Relaxed structures from a DFT study of an N vacancy near the interface of Si4O5N2 on Si(001)

They can include metastable forms and reference structures, such as a clean host or a free molecule. Learned potentials proposed many of the starting structures, and made any amorphous part.

A periodic cell (H6N21O54Si154, charge -1), relaxed in r2SCAN:
235
Lattice="11.5491 0 0 0 11.5491 0 -0.5436 -0.5228 28.8671" pbc="T T T"
O 10.911 7.276 0.128
O 3.309 11.337 0.319
O 0.405 11.365 0.299
Si 9.3 3.837 0.548
Si 10.309 11.414 0.501
O 5.156 6.035 0.593
Si 4.952 11.257 0.616
Si 2.194 3.574 0.663
Si 4.579 7.546 0.653
Si 5.187 3.293 0.819
Si 9.474 7.448 0.98
Si 2.279 7.606 1.012
Si 1.854 11.368 1.122
Si 9.572 1.795 1.806
O 5.556 8.084 1.843
Si 5.479 5.245 2.037
Si 1.804 5.547 2.029
Si 9.569 9.577 1.958
Si 5.492 1.468 2.128
Si 1.85 1.842 2.24
Si 9.395 5.521 2.211
Si 5.544 9.677 2.285
Si 1.832 9.441 2.382
Si 7.593 1.741 3.258
Si 11.363 1.878 3.414
Si 7.407 5.622 3.409
Si 11.413 5.583 3.431
Si 7.63 9.668 3.387
Si 3.663 5.585 3.513
Si 11.352 9.473 3.519
Si 3.712 1.744 3.636
Si 3.702 9.591 3.745
Si 7.513 3.674 4.733
Si 7.514 7.63 4.709
Si 11.377 -0.08 4.79
Si 7.6 -0.044 4.814
Si 11.372 7.524 4.827
Si 3.715 3.71 4.921
Si 11.392 3.727 4.862
Si 3.715 7.541 4.886
Si 3.658 -0.077 5.061
Si 9.421 7.566 6.149
Si 5.681 -0.089 6.226
Si 9.491 -0.075 6.199
Si 1.761 3.714 6.243
Si 5.664 3.708 6.218
Si 9.429 3.732 6.167
Si 1.755 7.57 6.207
Si 5.658 7.593 6.199
Si 1.684 -0.083 6.265
Si 9.461 9.517 7.526
Si 1.742 1.816 7.623
Si 5.654 1.806 7.596
Si 9.473 1.828 7.577
Si 1.765 5.659 7.592
Si 5.67 5.661 7.563
Si 9.436 5.661 7.551
Si 1.734 9.516 7.564
Si 5.642 9.527 7.569
Si 3.709 1.804 8.921
Si 3.722 5.674 8.931
Si 11.371 5.671 8.939
Si 7.56 9.538 8.936
Si 11.374 9.534 8.925
Si 3.682 9.562 8.906
Si -0.168 1.824 8.97
Si 7.56 1.805 8.957
Si 7.554 5.67 8.964
Si -0.158 -0.106 10.337
Si 3.697 -0.081 10.322
Si 7.553 -0.103 10.348
Si -0.159 3.738 10.312
Si 3.712 3.716 10.276
Si 7.548 3.725 10.298
Si -0.155 7.63 10.285
Si 3.702 7.645 10.264
Si 7.559 7.624 10.297
Si 1.794 3.714 11.646
Si 9.459 3.697 11.65
Si 1.784 7.627 11.642
Si 5.618 7.692 11.637
Si 1.784 -0.07 11.708
Si 5.609 -0.08 11.714
Si 9.478 -0.089 11.724
Si 5.623 3.723 11.653
Si 9.486 7.653 11.652
Si 1.79 5.658 12.941
Si 5.582 5.719 12.881
Si 9.509 5.667 12.877
Si 1.844 9.542 13.049
Si 5.628 1.839 13.102
Si 9.458 1.829 13.113
Si 1.73 1.85 13.122
Si 9.469 9.546 13.097
Si 5.652 9.571 13.117
Si 7.551 5.79 14.095
Si -0.157 5.548 14.249
Si 3.713 5.711 14.307
Si -0.095 9.531 14.37
Si 7.546 1.843 14.521
Si 3.687 1.867 14.462
Si 3.737 9.499 14.51
Si 7.569 9.647 14.542
Si -0.209 1.876 14.55
Si 7.491 3.986 15.514
Si -0.05 7.493 15.487
Si 7.614 7.565 15.611
Si -0.19 -0.15 15.805
Si 3.731 -0.073 15.811
Si 3.619 3.858 15.765
Si 11.217 3.856 15.94
Si 3.775 7.517 15.863
Si 7.623 -0.014 16.098
Si 9.607 6.992 16.659
Si 5.627 4.464 16.837
Si 5.814 6.819 16.928
Si 1.719 6.915 16.9
Si 1.746 0.187 17.031
H 1.772 1.683 17.1
Si 1.709 4.415 17.083
Si 9.113 4.021 17.184
Si 5.555 -0.062 17.323
Si 9.673 -0.15 17.48
O 8.175 2.601 17.765
O 1.351 7.873 18.195
O 5.312 10.073 18.193
O 5.975 3.928 18.389
N 9.68 7.369 18.38
O 9.599 10.031 18.372
N 5.582 1.298 18.47
O 6.232 6.97 18.513
O 10.171 0.994 18.576
Si 6.82 2.553 18.642
O 1.971 3.691 18.555
Si 9.58 5.686 18.805
Si 1.815 -0.106 19.36
O 11.072 5.315 19.409
Si 9.419 8.749 19.356
O 3.397 8.601 19.588
Si 4.405 9.878 19.552
N 3.522 -0.175 19.651
Si 1.782 8.327 19.673
Si 4.487 1.253 19.824
Si 7.121 7.011 19.867
N 0.997 1.433 19.952
Si 1.876 2.993 20.022
N 7.823 8.605 19.976
N 1.166 9.939 20.047
Si 10.821 1.232 20.055
N 8.403 5.814 20.086
O 7.298 2.323 20.171
N 3.432 2.467 20.586
O 1.307 7.029 20.62
Si 0.374 5.636 20.75
O 10.396 8.898 20.712
O 7.528 -0.325 20.772
O 5.429 9.637 20.78
O 10.57 -0.1 20.937
O 10.089 2.41 20.906
H 6.132 6.837 20.933
O 1.272 4.242 20.969
Si 7.037 9.698 21.016
Si -0.127 10.099 21.163
Si 6.989 1.141 21.255
N 5.308 1.081 21.387
Si 8.963 5.58 21.679
N 10.698 5.824 21.985
H 2.822 0.495 22.119
Si 3.819 1.568 22.091
O 8.592 4.102 22.234
Si 9.203 2.612 22.27
O 7.95 1.588 22.482
O 8.075 6.637 22.542
O 7.338 9.232 22.56
O 0.532 10.284 22.658
Si 7.223 7.785 23.282
O 5.628 7.423 23.352
O 10.138 2.415 23.567
O 3.894 2.025 23.66
H 1.314 4.814 23.654
Si 10.927 6.139 23.666
O 10.764 7.731 24.016
Si 0.998 10.838 24.135
H 7.052 4.371 24.312
N 0.832 5.452 24.275
O 3.214 8.076 24.33
O 2.501 -0.114 24.388
O 9.64 5.515 24.455
O 0.039 0.508 24.577
Si 4.699 7.506 24.672
Si 3.558 1.008 24.923
Si 10.492 1.633 24.927
N 7.82 7.73 24.895
N 0.863 9.445 25.118
N 7.094 4.933 25.151
Si 8.369 6.068 25.295
Si 10.885 8.72 25.302
O 4.909 0.256 25.41
O 4.59 6.02 25.36
O 9.776 9.887 25.423
Si 2.183 8.472 25.542
O 9.222 0.901 25.619
N 5.367 8.615 25.807
Si 1.33 5.521 25.927
O 11.05 2.732 25.965
Si 7.051 8.819 26.009
N 7.269 10.544 26.015
O 3.023 1.911 26.159
Si 5.72 5.133 26.151
O 1.813 7.039 26.211
Si 8.9 10.992 26.242
O 2.456 4.434 26.352
Si 5.929 -0.086 26.642
O 10.87 7.869 26.672
O 2.944 9.351 26.657
N 5.083 3.662 26.78
N 8.849 6.133 26.925
Si 3.389 3.272 27.002
N -0.011 5.224 26.975
Si 4.448 9.097 27.163
O 6.483 1.295 27.293
Si -0.398 3.586 27.326
O 6.281 6.022 27.402
Si 10.443 6.478 27.392
O 7.449 8.368 27.527
O 9.226 10.979 27.836
Si 6.066 2.749 27.92
Si 7.615 6.784 27.93
N 5.092 10.537 27.869
O 0.703 2.832 28.226
O 4.393 7.89 28.219
O 9.855 3.561 28.259
O 7.411 3.446 28.489
H 1.205 7.323 28.527
N 3.18 3.004 28.725

A periodic cell (H6N21O54Si154, charge -1), relaxed in r2SCAN:
235
Lattice="11.5491 0 0 0 11.5491 0 -0.5436 -0.5228 28.8671" pbc="T T T"
O 10.917 7.269 0.126
O 0.408 11.349 0.292
O 3.311 11.32 0.313
Si 10.311 11.406 0.488
Si 9.304 3.828 0.555
O 5.165 6.021 0.592
Si 4.585 7.53 0.649
Si 4.954 11.243 0.613
Si 2.197 3.561 0.656
Si 5.194 3.283 0.82
Si 9.48 7.435 0.977
Si 2.284 7.588 1.006
Si 1.856 11.351 1.116
Si 9.571 1.779 1.803
O 5.557 8.07 1.841
Si 9.567 9.566 1.949
Si 5.482 5.233 2.039
Si 1.803 5.531 2.025
Si 5.491 1.453 2.125
Si 1.848 1.826 2.232
Si 9.392 5.511 2.213
Si 5.543 9.663 2.285
Si 1.831 9.423 2.376
Si 7.591 1.72 3.257
Si 11.361 1.858 3.409
Si 7.406 5.607 3.413
Si 11.411 5.567 3.428
Si 7.63 9.65 3.385
Si 3.661 5.566 3.51
Si 11.35 9.454 3.512
Si 3.708 1.725 3.631
Si 3.7 9.571 3.742
Si 7.511 3.653 4.731
Si 7.51 7.613 4.711
Si 7.595 -0.065 4.816
Si 11.368 7.506 4.824
Si 11.373 11.449 4.785
Si 3.711 3.69 4.918
Si 11.387 3.707 4.855
Si 3.71 7.521 4.885
Si 3.652 11.452 5.058
Si 9.419 7.545 6.149
Si 9.487 -0.097 6.197
Si 1.753 3.692 6.237
Si 5.661 3.683 6.214
Si 9.426 3.71 6.165
Si 1.749 7.548 6.206
Si 5.653 7.569 6.2
Si 5.672 11.435 6.227
Si 1.678 -0.106 6.263
Si 9.432 5.638 7.549
Si 9.457 9.495 7.526
Si 1.732 1.795 7.617
Si 5.646 1.782 7.595
Si 9.468 1.806 7.575
Si 1.756 5.633 7.589
Si 5.665 5.632 7.561
Si 1.727 9.493 7.563
Si 5.631 9.5 7.573
Si 3.697 1.782 8.914
Si 3.713 5.638 8.924
Si 11.365 5.645 8.942
Si 3.669 9.529 8.91
Si 7.553 9.514 8.934
Si 11.368 9.509 8.928
Si 7.554 1.778 8.955
Si 11.374 1.798 8.97
Si 7.549 5.644 8.963
Si -0.165 -0.13 10.34
Si 3.691 -0.103 10.311
Si 7.55 -0.128 10.348
Si -0.165 3.71 10.316
Si 3.699 3.686 10.281
Si 7.54 3.697 10.296
Si -0.165 7.604 10.288
Si 3.68 7.599 10.261
Si 7.549 7.599 10.295
Si 5.598 7.672 11.619
Si 1.785 -0.101 11.7
Si 5.599 -0.096 11.702
Si 9.472 -0.127 11.733
Si 1.781 3.683 11.659
Si 5.616 3.701 11.652
Si 9.451 3.66 11.65
Si 1.767 7.582 11.654
Si 9.475 7.632 11.655
Si 9.482 5.633 12.866
Si 5.559 5.706 12.866
Si 1.748 5.615 12.978
Si 1.846 9.511 13.033
Si 1.736 1.808 13.125
Si 5.631 1.817 13.104
Si 9.457 1.794 13.122
Si 9.465 9.513 13.117
Si 5.637 9.553 13.089
Si 7.527 5.787 14.082
Si -0.223 5.486 14.285
Si 3.701 5.699 14.305
Si -0.076 9.453 14.365
Si 3.696 1.845 14.465
Si 7.548 1.799 14.536
Si 3.736 9.492 14.502
Si 7.535 9.611 14.529
Si -0.204 1.768 14.556
Si 7.459 3.97 15.473
Si -0.096 7.419 15.514
Si 7.614 7.543 15.61
Si -0.194 -0.264 15.836
Si 3.753 -0.085 15.826
Si 3.635 3.845 15.758
Si -0.3 3.736 15.943
Si 3.765 7.509 15.852
Si 7.651 -0.076 16.106
Si 9.601 8.136 16.69
Si 5.63 4.482 16.845
Si 5.81 6.838 16.923
Si 1.711 6.917 16.895
Si 1.751 0.177 17.021
H 1.741 1.674 17.063
Si 9.107 4.073 17.106
Si 1.728 4.411 17.071
Si 5.592 -0.045 17.335
Si 9.687 -0.2 17.518
O 8.287 2.788 17.893
O 1.361 7.898 18.18
O 5.351 10.11 18.237
O 5.995 3.968 18.405
N 9.671 7.564 18.374
O 10.219 1.033 18.545
N 5.635 1.339 18.47
O 2.004 3.694 18.538
O 6.23 7.035 18.506
Si 6.864 2.616 18.672
Si 9.596 5.878 18.729
O 9.519 10.202 18.68
O 11.068 5.438 19.343
Si 1.822 -0.072 19.352
Si 9.38 8.827 19.514
N 3.535 -0.125 19.644
O 3.397 8.648 19.575
Si 4.408 9.922 19.569
Si 1.783 8.367 19.657
Si 4.511 1.3 19.819
N 1.013 1.463 19.946
Si 7.094 7.029 19.875
Si 10.834 1.26 20.04
Si 1.887 3.016 20.009
N 8.438 5.882 20.03
N 1.157 9.971 20.042
N 7.781 8.614 20.085
O 7.326 2.335 20.191
N 3.444 2.508 20.587
O 1.315 7.07 20.606
Si 0.374 5.685 20.71
O 7.517 -0.312 20.845
O 10.39 8.93 20.839
O 5.388 9.674 20.833
O 10.099 2.443 20.887
O 1.25 4.279 20.915
H 6.102 6.755 20.916
O 10.602 -0.048 20.967
Si 6.99 9.726 21.096
Si -0.108 10.144 21.194
Si 6.996 1.169 21.287
N 5.314 1.124 21.39
Si 8.98 5.618 21.637
N 10.709 5.852 21.956
H 2.82 0.53 22.114
Si 3.822 1.599 22.09
O 8.604 4.139 22.186
Si 9.219 2.649 22.254
O 7.961 1.636 22.501
O 8.083 6.673 22.498
O 7.288 9.261 22.637
O 0.574 10.316 22.671
Si 7.222 7.78 23.292
O 5.634 7.385 23.353
O 10.155 2.444 23.554
H 1.3 4.783 23.647
Si 10.935 6.142 23.647
O 3.904 2.041 23.664
O 10.788 7.73 24.017
Si 1.014 10.858 24.155
H 7.057 4.359 24.308
N 0.833 5.439 24.26
O 3.224 8.07 24.326
O 2.519 -0.104 24.396
O 9.639 5.518 24.424
O 0.052 0.53 24.585
Si 4.705 7.49 24.673
Si 3.576 1.018 24.926
Si 10.488 1.647 24.914
N 7.83 7.714 24.896
N 7.101 4.923 25.147
N 0.873 9.455 25.125
Si 8.38 6.055 25.291
Si 10.898 8.722 25.302
O 4.926 0.262 25.408
O 4.594 6.008 25.366
O 9.784 9.888 25.409
Si 2.191 8.47 25.535
O 9.216 0.899 25.585
N 5.378 8.602 25.803
Si 1.333 5.514 25.915
O 11.024 2.741 25.967
Si 7.062 8.809 26.007
N 7.276 10.534 26.012
Si 5.729 5.122 26.15
O 3.032 1.91 26.163
O 1.808 7.036 26.191
Si 8.907 10.993 26.225
O 2.464 4.431 26.345
Si 5.938 -0.095 26.642
O 10.872 7.873 26.673
O 2.956 9.338 26.655
N 5.091 3.654 26.781
N 8.863 6.119 26.918
Si 3.395 3.272 27.005
N -0.003 5.223 26.97
Si 4.459 9.083 27.16
O 6.493 1.283 27.298
Si -0.394 3.587 27.329
O 6.293 6.011 27.399
Si 10.454 6.477 27.39
O 7.462 8.357 27.524
O 9.24 10.989 27.819
Si 6.075 2.739 27.921
Si 7.628 6.772 27.924
N 5.1 10.525 27.866
O 0.719 2.824 28.206
O 4.402 7.875 28.216
O 9.879 3.57 28.288
O 7.426 3.435 28.477
H 1.214 7.305 28.519
N 3.188 3 28.726

A periodic cell (H6N21O54Si154, charge +3), relaxed in r2SCAN:
235
Lattice="11.5491 0 0 0 11.5491 0 -0.5436 -0.5228 28.8671" pbc="T T T"
O 10.905 7.264 0.147
O 0.396 11.352 0.35
O 3.308 11.334 0.376
Si 9.29 3.833 0.547
Si 10.296 11.413 0.501
O 5.164 6.02 0.621
Si 4.957 11.264 0.614
Si 2.189 3.556 0.658
Si 4.591 7.534 0.662
Si 5.184 3.275 0.807
Si 9.463 7.433 0.976
Si 2.284 7.589 1.009
Si 1.846 11.359 1.146
Si 9.559 1.792 1.83
O 5.56 8.083 1.859
Si 9.545 9.562 1.972
Si 5.481 5.228 2.055
Si 1.8 5.534 2.052
Si 5.499 1.469 2.16
Si 9.389 5.512 2.226
Si 1.835 1.844 2.279
Si 5.541 9.664 2.322
Si 1.819 9.404 2.406
Si 7.593 1.731 3.285
Si 11.347 1.873 3.43
Si 7.407 5.604 3.426
Si 11.404 5.567 3.436
Si 7.624 9.664 3.418
Si 3.656 5.556 3.521
Si 11.33 9.476 3.523
Si 3.709 1.732 3.646
Si 3.68 9.575 3.762
Si 7.508 7.617 4.724
Si 7.592 -0.054 4.849
Si 7.507 3.664 4.759
Si 11.371 7.511 4.833
Si 11.368 11.458 4.815
Si 3.706 3.695 4.948
Si 11.382 3.722 4.887
Si 3.712 7.511 4.902
Si 3.654 11.45 5.084
Si 9.48 -0.077 6.224
Si 5.656 3.695 6.236
Si 9.423 3.725 6.185
Si 1.747 7.565 6.211
Si 5.653 7.583 6.209
Si 9.416 7.562 6.153
Si 1.672 -0.085 6.282
Si 5.668 -0.095 6.255
Si 1.752 3.705 6.259
Si 9.46 9.506 7.535
Si 1.739 1.81 7.645
Si 5.633 1.801 7.625
Si 9.466 1.825 7.598
Si 5.651 5.65 7.573
Si 1.76 5.652 7.601
Si 9.434 5.657 7.556
Si 1.739 9.506 7.572
Si 5.629 9.51 7.585
Si 3.711 5.671 8.943
Si 11.365 5.672 8.942
Si 3.671 9.545 8.925
Si 7.552 9.532 8.937
Si 11.371 9.531 8.928
Si 3.691 1.808 8.959
Si 7.547 1.802 8.967
Si 11.373 1.822 8.982
Si 7.545 5.669 8.96
Si -0.152 -0.111 10.336
Si 3.693 -0.099 10.335
Si 7.545 -0.11 10.344
Si -0.16 3.741 10.316
Si 3.692 3.73 10.31
Si 7.529 3.728 10.295
Si -0.15 7.625 10.284
Si 3.681 7.626 10.286
Si 7.543 7.616 10.292
Si 9.447 3.693 11.636
Si 5.607 7.697 11.641
Si 9.478 7.659 11.631
Si 1.777 -0.086 11.719
Si 5.608 -0.075 11.72
Si 9.473 -0.085 11.707
Si 1.767 3.72 11.683
Si 5.619 3.739 11.67
Si 1.76 7.604 11.679
Si 9.491 5.671 12.846
Si 5.558 5.739 12.898
Si 1.753 5.649 13.02
Si 1.749 1.833 13.12
Si 5.626 1.846 13.102
Si 9.459 1.827 13.097
Si 1.851 9.527 13.064
Si 9.46 9.547 13.069
Si 5.63 9.573 13.117
Si 7.555 5.814 14.084
Si -0.256 5.491 14.307
Si 3.704 5.715 14.349
Si -0.116 9.533 14.35
Si -0.198 1.811 14.516
Si 7.552 1.847 14.508
Si 3.696 1.862 14.473
Si 3.734 9.515 14.54
Si 7.568 9.704 14.513
Si 7.479 3.999 15.478
Si -0.004 7.478 15.487
Si 7.526 7.615 15.596
Si -0.172 -0.177 15.813
Si 3.741 -0.06 15.835
Si 3.645 3.846 15.779
Si 3.764 7.533 15.885
Si -0.285 3.723 15.956
Si 7.627 0.013 16.099
Si 9.59 7.599 16.659
Si 5.646 4.477 16.855
Si 5.778 6.834 16.974
Si 1.736 6.905 16.957
Si 1.754 0.18 17.054
H 1.735 1.677 17.082
Si 9.116 3.984 17.127
Si 1.743 4.384 17.111
Si 5.571 -0.037 17.344
Si 9.686 -0.149 17.48
O 8.274 2.704 17.859
O 1.323 7.876 18.215
O 5.352 10.089 18.192
N 9.668 7.397 18.336
O 9.59 9.962 18.282
O 6.035 3.961 18.395
N 5.627 1.331 18.473
O 6.254 6.988 18.526
O 10.175 0.961 18.592
O 1.993 3.668 18.566
Si 6.86 2.584 18.684
Si 9.598 5.725 18.822
Si 1.838 -0.103 19.388
O 11.087 5.357 19.392
Si 9.41 8.768 19.399
O 3.414 8.609 19.538
Si 4.426 9.886 19.545
N 3.553 -0.16 19.626
Si 1.804 8.333 19.69
Si 4.514 1.27 19.839
Si 7.12 7.012 19.901
N 1.008 1.424 19.96
Si 1.892 2.983 20.048
N 7.826 8.606 19.998
Si 10.834 1.219 20.081
N 8.435 5.833 20.076
N 1.194 9.941 20.067
O 7.336 2.321 20.193
N 3.448 2.466 20.601
O 1.331 7.028 20.622
O 10.424 8.893 20.692
O 7.542 -0.327 20.776
Si 0.392 5.644 20.767
O 5.434 9.631 20.779
O 10.575 -0.123 20.938
O 10.1 2.404 20.907
H 6.121 6.805 20.945
O 1.266 4.239 20.957
Si 7.036 9.706 21.048
Si -0.098 10.097 21.189
Si 7.012 1.138 21.282
N 5.331 1.087 21.39
Si 8.982 5.585 21.699
N 10.712 5.832 21.986
H 2.854 0.474 22.114
Si 3.84 1.559 22.111
O 8.6 4.101 22.21
Si 9.221 2.615 22.284
O 7.975 1.583 22.501
O 8.072 6.656 22.509
O 7.339 9.234 22.578
O 0.543 10.271 22.674
Si 7.222 7.782 23.298
O 5.629 7.421 23.357
O 10.161 2.43 23.573
O 3.907 2.011 23.675
H 1.262 4.731 23.702
Si 10.937 6.135 23.683
O 10.777 7.722 24.037
Si 1.003 10.832 24.16
H 7.047 4.348 24.326
N 0.835 5.438 24.287
O 3.214 8.079 24.345
O 2.508 -0.125 24.393
O 9.627 5.508 24.432
O 0.041 0.506 24.577
Si 4.696 7.501 24.678
Si 3.561 0.993 24.936
Si 10.498 1.631 24.931
N 7.825 7.716 24.903
N 0.864 9.444 25.142
N 7.09 4.921 25.159
Si 8.369 6.05 25.301
Si 10.888 8.715 25.324
O 4.911 0.243 25.43
O 4.586 6.015 25.366
O 9.776 9.881 25.432
O 9.222 0.9 25.616
Si 2.184 8.467 25.558
N 5.373 8.606 25.819
Si 1.329 5.516 25.94
O 11.051 2.727 25.975
Si 7.058 8.809 26.018
N 7.274 10.534 26.03
O 3.019 1.895 26.171
Si 5.715 5.128 26.151
O 1.806 7.034 26.224
Si 8.904 10.992 26.238
O 2.451 4.426 26.374
Si 5.939 -0.095 26.649
O 10.865 7.868 26.697
O 2.944 9.339 26.684
N 5.078 3.654 26.788
N 8.851 6.114 26.932
Si 3.387 3.26 26.995
N -0.01 5.217 26.997
Si 4.452 9.086 27.169
O 6.495 1.284 27.309
Si -0.405 3.58 27.331
O 6.272 6.008 27.413
Si 10.442 6.471 27.404
O 7.454 8.356 27.538
O 9.235 10.99 27.841
Si 6.067 2.74 27.909
Si 7.611 6.769 27.924
N 5.092 10.531 27.887
O 0.685 2.815 28.245
O 4.404 7.892 28.246
O 9.851 3.547 28.274
O 7.394 3.446 28.514
H 1.196 7.315 28.532
N 3.175 2.985 28.737

A periodic cell (H6N21O54Si154, net moment 1 μB), relaxed in r2SCAN:
235
Lattice="11.5491 0 0 0 11.5491 0 -0.5436 -0.5228 28.8671" pbc="T T T"
O 10.914 7.282 0.132
O 3.318 11.342 0.314
O 0.413 11.369 0.29
Si 9.302 3.841 0.541
Si 10.318 11.415 0.495
O 5.172 6.041 0.586
Si 4.588 7.549 0.648
Si 4.96 11.262 0.613
Si 2.194 3.583 0.666
Si 5.196 3.302 0.821
Si 9.477 7.453 0.98
Si 2.288 7.608 1.004
Si 1.862 11.372 1.112
Si 9.581 1.798 1.793
O 5.569 8.089 1.833
Si 5.495 5.254 2.03
Si 1.809 5.554 2.023
Si 9.579 9.582 1.951
Si 5.506 1.471 2.118
Si 1.857 1.845 2.231
Si 9.404 5.524 2.203
Si 5.557 9.682 2.275
Si 1.843 9.444 2.37
Si 7.607 1.745 3.242
Si 11.371 1.881 3.399
Si 7.42 5.628 3.4
Si 11.422 5.589 3.419
Si 7.643 9.674 3.374
Si 3.676 5.591 3.497
Si 11.365 9.476 3.506
Si 3.725 1.748 3.618
Si 3.716 9.596 3.731
Si 7.53 3.676 4.713
Si 7.533 7.636 4.692
Si 11.394 -0.075 4.772
Si 7.619 -0.037 4.797
Si 11.407 3.729 4.841
Si 11.388 7.528 4.811
Si 3.736 3.713 4.897
Si 3.734 7.545 4.866
Si 3.677 -0.071 5.043
Si 9.447 3.735 6.144
Si 9.44 7.571 6.13
Si 1.703 -0.078 6.242
Si 5.702 -0.08 6.202
Si 9.51 -0.069 6.179
Si 1.781 3.714 6.21
Si 5.684 3.709 6.195
Si 1.776 7.573 6.183
Si 5.678 7.597 6.176
Si 5.693 5.662 7.534
Si 9.458 5.662 7.524
Si 1.763 9.521 7.534
Si 5.67 9.535 7.538
Si 9.487 9.523 7.501
Si 1.768 1.823 7.595
Si 5.679 1.811 7.574
Si 9.497 1.834 7.555
Si 1.789 5.655 7.554
Si -0.139 1.831 8.94
Si 3.733 1.81 8.891
Si 7.587 1.812 8.933
Si -0.148 5.665 8.898
Si 3.743 5.668 8.89
Si 7.577 5.669 8.935
Si -0.144 9.538 8.891
Si 7.586 9.545 8.905
Si 3.715 9.572 8.868
Si 3.745 3.718 10.247
Si -0.112 7.624 10.231
Si 3.728 7.645 10.203
Si -0.116 -0.1 10.297
Si 3.727 -0.074 10.288
Si 7.585 -0.098 10.316
Si -0.124 3.744 10.283
Si 7.577 3.731 10.278
Si 7.587 7.627 10.258
Si 1.831 3.718 11.615
Si 5.653 3.723 11.632
Si 9.495 3.703 11.62
Si 1.824 7.648 11.586
Si 9.53 7.638 11.586
Si 5.634 7.667 11.576
Si 1.819 -0.064 11.679
Si 5.639 -0.066 11.675
Si 9.523 -0.088 11.673
Si 9.556 5.679 12.846
Si 1.88 5.686 12.872
Si 5.625 5.721 12.863
Si 1.863 9.546 13.018
Si 9.53 9.536 13.018
Si 5.628 9.557 13.028
Si 5.663 1.843 13.088
Si 9.514 1.824 13.068
Si 1.783 1.853 13.094
Si 7.599 5.767 14.076
Si -0.052 5.607 14.151
Si 3.759 5.712 14.294
Si 7.575 9.561 14.323
Si -0.069 9.553 14.352
Si 7.614 1.84 14.464
Si -0.16 1.862 14.508
Si 3.728 1.861 14.454
Si 3.751 9.49 14.476
Si 7.616 3.967 15.533
Si 0.024 7.509 15.461
Si 7.605 7.606 15.552
Si -0.183 -0.138 15.807
Si 3.715 -0.096 15.784
Si -0.089 3.895 15.795
Si 3.723 3.854 15.755
Si 3.802 7.523 15.844
Si 7.619 0.599 16.557
Si 9.62 7.124 16.61
Si 5.737 4.481 16.798
Si 9.472 4.714 16.777
Si 5.841 6.837 16.902
Si 1.769 6.917 16.916
Si 1.752 0.18 17.046
H 1.793 1.675 17.109
Si 1.843 4.418 17.103
Si 5.434 -0.065 17.383
Si 9.7 -0.116 17.511
O 7.646 2.024 17.483
O 1.356 7.83 18.222
O 5.215 10.071 18.243
N 9.685 7.413 18.345
O 6.034 3.938 18.355
O 9.619 10.055 18.379
N 5.289 1.309 18.509
O 6.267 6.967 18.481
O 10.147 1.06 18.587
Si 6.59 2.441 18.619
O 1.975 3.681 18.581
Si 9.626 5.759 18.855
Si 1.763 -0.131 19.389
O 11.096 5.353 19.438
Si 9.402 8.777 19.359
Si 4.348 9.855 19.629
Si 1.748 8.31 19.708
O 3.362 8.566 19.653
N 3.434 -0.231 19.783
Si 4.353 1.215 19.924
Si 7.122 7.017 19.857
N 0.967 1.425 19.963
N 7.801 8.618 19.958
N 1.096 9.913 20.037
Si 10.795 1.248 20.076
O 7.251 2.265 20.078
Si 1.843 2.988 20.058
N 8.428 5.838 20.085
N 3.37 2.468 20.671
O 1.288 7.032 20.673
O 10.347 8.896 20.733
O 7.478 -0.325 20.754
Si 0.371 5.639 20.804
O 5.407 9.61 20.82
O 10.528 -0.1 20.929
O 10.071 2.43 20.921
H 6.121 6.816 20.905
O 1.244 4.235 20.998
Si 7.018 9.694 21.026
Si 6.945 1.143 21.237
Si -0.169 10.1 21.18
N 5.268 1.094 21.432
Si 8.954 5.589 21.699
N 10.682 5.819 22.011
H 2.814 0.512 22.208
Si 3.795 1.597 22.179
O 8.551 4.112 22.221
Si 9.173 2.627 22.277
O 7.915 1.608 22.445
O 8.056 6.654 22.528
O 7.35 9.238 22.561
O 0.513 10.302 22.657
O 5.622 7.44 23.348
Si 7.218 7.796 23.293
O 10.092 2.43 23.58
O 3.878 2.064 23.734
H 1.245 4.739 23.693
Si 10.918 6.137 23.691
O 10.761 7.729 24.031
Si 0.982 10.853 24.144
H 7.044 4.372 24.319
N 0.829 5.451 24.279
O 3.209 8.092 24.325
O 2.481 -0.098 24.42
O 9.618 5.513 24.453
O 0.017 0.526 24.56
Si 4.692 7.517 24.671
Si 10.474 1.647 24.935
N 7.816 7.734 24.9
Si 3.539 1.014 24.974
N 0.853 9.455 25.116
N 7.083 4.938 25.155
Si 8.358 6.07 25.307
Si 10.879 8.728 25.312
O 4.898 0.257 25.424
O 4.583 6.031 25.356
O 9.77 9.897 25.416
Si 2.179 8.486 25.538
O 9.212 0.912 25.633
N 5.363 8.623 25.805
Si 1.331 5.53 25.932
O 11.051 2.746 25.959
Si 7.046 8.826 26.014
N 7.265 10.55 26.013
O 3.008 1.904 26.214
Si 5.709 5.143 26.152
O 1.804 7.052 26.2
Si 8.895 10.996 26.244
O 2.456 4.441 26.356
Si 5.93 -0.081 26.647
O 10.864 7.883 26.683
O 2.94 9.363 26.654
N 5.077 3.671 26.782
N 8.848 6.138 26.931
Si 3.385 3.284 27.021
N -0.01 5.235 26.98
Si 4.443 9.105 27.16
O 6.484 1.303 27.292
Si -0.393 3.595 27.326
O 6.277 6.034 27.398
Si 10.443 6.486 27.398
O 7.446 8.376 27.531
O 9.226 10.973 27.835
Si 6.067 2.757 27.917
Si 7.611 6.791 27.934
N 5.096 10.54 27.869
O 0.712 2.842 28.222
O 4.386 7.897 28.213
O 9.86 3.562 28.255
O 7.413 3.455 28.483
H 1.214 7.326 28.518
N 3.184 3.025 28.742
